Relaxed structures: CaI2 on Mo0.5W0.5Te2

In the stack, the two sheets are strained by up to about 3% to share a cell.

The stack (Ca19I38Mo14Te56W14), relaxed in r2SCAN+rVV10:
141
Lattice="19.1452 0 0 9.5727 16.5804 0 0 0 25.0365" pbc="T T F"
Te 5.465 0.784 7.019
Te 15.046 0.788 7.036
Te 8.888 1.968 7.014
Te 18.46 1.973 7.035
Te 2.73 3.156 7.025
Te 12.312 3.154 7.016
Te 6.149 4.341 7.003
Te 15.731 4.341 7.034
Te 9.576 5.526 7.005
Te 19.144 5.528 7.032
Te 12.998 6.711 7.02
Te 22.559 6.714 7.021
Te 6.837 7.901 7.006
Te 16.414 7.895 7.041
Te 10.261 9.084 7.018
Te 19.828 9.083 7.035
Te 13.679 10.265 7.033
Te 23.246 10.271 7.03
Te 17.094 11.447 7.044
Te 7.521 11.454 7.023
Te 10.941 12.635 7.034
Te 20.51 12.634 7.036
Te 14.357 13.814 7.035
Te 23.931 13.82 7.038
Te 17.775 14.996 7.034
Te 27.349 15.003 7.036
Te 11.621 16.183 7.037
Te 21.196 16.182 7.028
W 9.574 0.001 8.794
Mo 19.14 0.002 8.809
W 3.425 1.187 8.796
Mo 12.984 1.185 8.797
Mo 6.831 2.372 8.776
W 16.414 2.368 8.807
W 10.259 3.552 8.775
Mo 19.826 3.555 8.802
W 4.109 4.738 8.781
Mo 13.669 4.735 8.792
Mo 7.517 5.923 8.766
W 17.1 5.918 8.808
W 10.944 7.102 8.778
Mo 20.511 7.108 8.801
W 4.795 8.29 8.783
Mo 14.353 8.288 8.802
Mo 8.203 9.474 8.781
W 17.786 9.473 8.813
W 11.629 10.656 8.797
Mo 21.194 10.661 8.806
Mo 15.037 11.843 8.811
W 24.624 11.843 8.801
Mo 8.885 13.027 8.803
W 18.465 13.028 8.811
W 12.313 14.21 8.807
Mo 21.875 14.214 8.807
Mo 15.719 15.399 8.801
W 25.304 15.395 8.809
Te 8.881 1.985 10.545
Te 6.16 4.35 10.54
Te 9.565 5.524 10.534
Te 6.845 7.887 10.543
Te 5.473 0.804 10.562
Te 15.035 0.791 10.575
Te 18.462 1.978 10.581
Te 2.746 3.168 10.561
Te 12.293 3.16 10.558
Te 15.718 4.342 10.573
Te 19.151 5.528 10.578
Te 12.978 6.703 10.561
Te 22.579 6.711 10.554
Te 16.408 7.891 10.578
Te 10.253 9.066 10.551
Te 19.837 9.078 10.582
Te 13.668 10.256 10.577
Te 23.259 10.257 10.565
Te 7.527 11.436 10.567
Te 17.093 11.449 10.583
Te 10.941 12.625 10.573
Te 20.514 12.634 10.583
Te 14.358 13.821 10.581
Te 23.933 13.813 10.577
Te 17.774 15.012 10.571
Te 27.351 14.998 10.582
Te 11.629 16.192 10.574
Te 21.187 16.193 10.572
I 16.938 0.46 14.434
I 1.814 2.198 14.444
I 13.423 3.078 14.45
I 17.441 4.824 14.438
I 21.456 6.568 14.449
I 13.923 7.452 14.448
I 17.941 9.19 14.434
I 21.965 10.935 14.441
I 14.421 11.809 14.436
I 26 12.687 14.442
I 18.45 13.544 14.437
I 10.888 14.425 14.437
I 22.484 15.293 14.44
I 14.921 16.156 14.447
I 9.389 1.322 14.458
I 5.846 3.943 14.467
I 9.89 5.701 14.47
I 6.345 8.323 14.463
I 10.388 10.075 14.453
Ca 0.307 0.168 16.261
Ca 11.904 1.04 16.265
Ca 4.337 1.908 16.267
Ca 15.933 2.787 16.262
Ca 8.372 3.657 16.271
Ca 19.956 4.532 16.263
Ca 12.409 5.406 16.268
Ca 4.839 6.279 16.269
Ca 16.436 7.152 16.261
Ca 8.875 8.03 16.27
Ca 20.458 8.899 16.262
Ca 12.91 9.773 16.264
Ca 24.489 10.648 16.265
Ca 16.936 11.514 16.259
Ca 9.377 12.393 16.263
Ca 20.965 13.26 16.261
Ca 13.408 14.129 16.262
Ca 24.998 15.007 16.261
Ca 17.44 15.871 16.264
I 14.419 0.752 18.079
I 6.86 1.621 18.08
I 18.446 2.497 18.079
I 10.893 3.368 18.079
I 3.331 4.241 18.079
I 14.923 5.116 18.079
I 7.363 5.988 18.079
I 18.95 6.861 18.08
I 11.396 7.735 18.079
I 22.979 8.606 18.079
I 15.427 9.48 18.079
I 7.866 10.354 18.08
I 19.454 11.224 18.079
I 11.899 12.097 18.079
I 23.485 12.97 18.079
I 15.929 13.84 18.079
I 27.516 14.715 18.079
I 19.96 15.585 18.079
I 12.4 16.457 18.079
